Computed properties of HgScAu (P-62m)

HgScAu was built from MgScAu (P-62m; itself a constructed crystal) by replacing Mg by Hg.

Method
The geometry is from r2SCAN (our DFT code, 500 eV cutoff) under symmetry constraints. Values from the hybrid HSE06 (our DFT code), PBEsol (our DFT code) and r2SCAN+SOC (our DFT code) follow a separate relaxation.

Computing times, on virtual CPUs of a shared AMD EPYC server
Method | k-points | One run
r2SCAN (our DFT code) | 5×5×8 | 73 s on 1 CPU
r2SCAN (VASP) | 5×5×8 | not given
PBEsol (our DFT code) | 5×5×8 | 34 s on 1 CPU
r2SCAN-L (VASP) | 5×5×8 | not given
r2SCAN+SOC (our DFT code) | 5×5×8 | 88 s on 2 CPUs
HSE06 (our DFT code) | 5×5×8 | 78 s on 8 CPUs
One run is the wall time to compute the 9-atom cell from scratch, at fixed geometry with those k-points, plus any analysis of its bands, orbitals and charges, which differs between methods.

The cell's proportions changed by 22% as it relaxed. HSE06 tends to make a metal's bands too wide and its moments too large, so a GGA is often nearer to measurement. The density of states is a broadened average over interpolated bands, and can be 20% or more from the value at the Fermi level itself.

Structure
data_HgScAu
_symmetry_space_group_name_H-M 'P-62m'
_symmetry_Int_Tables_number 189
_cell_length_a 7.813
_cell_length_b 7.813
_cell_length_c 3.401
_cell_angle_alpha 90
_cell_angle_beta 90
_cell_angle_gamma 120
loop_
_atom_site_label
_atom_site_fract_x
_atom_site_fract_y
_atom_site_fract_z
Hg1 0 0.7128 0.5
Sc1 0 0.3882 0
Au1 0 0 0
Au2 0.3333 0.6667 0.5

Stability
At 0 K, PBEsol finds no imaginary vibration at the zone centre.

Properties
Property | Method and value
Formation energy (eV/atom) | r2SCAN gives −0.590, HSE06 gives −0.593, PBEsol gives −0.607, r2SCAN+SOC gives −0.658
Volume per atom (Å³) | r2SCAN gives 19.98, HSE06 gives 20.04, PBEsol gives 19.41, r2SCAN+SOC gives 19.75
Density of states at E_F (states/eV per atom) | r2SCAN gives 0.67, HSE06 gives 0.55, PBEsol gives 0.65, r2SCAN+SOC gives 0.61

It has no band gap in r2SCAN. It has none in HSE06 either.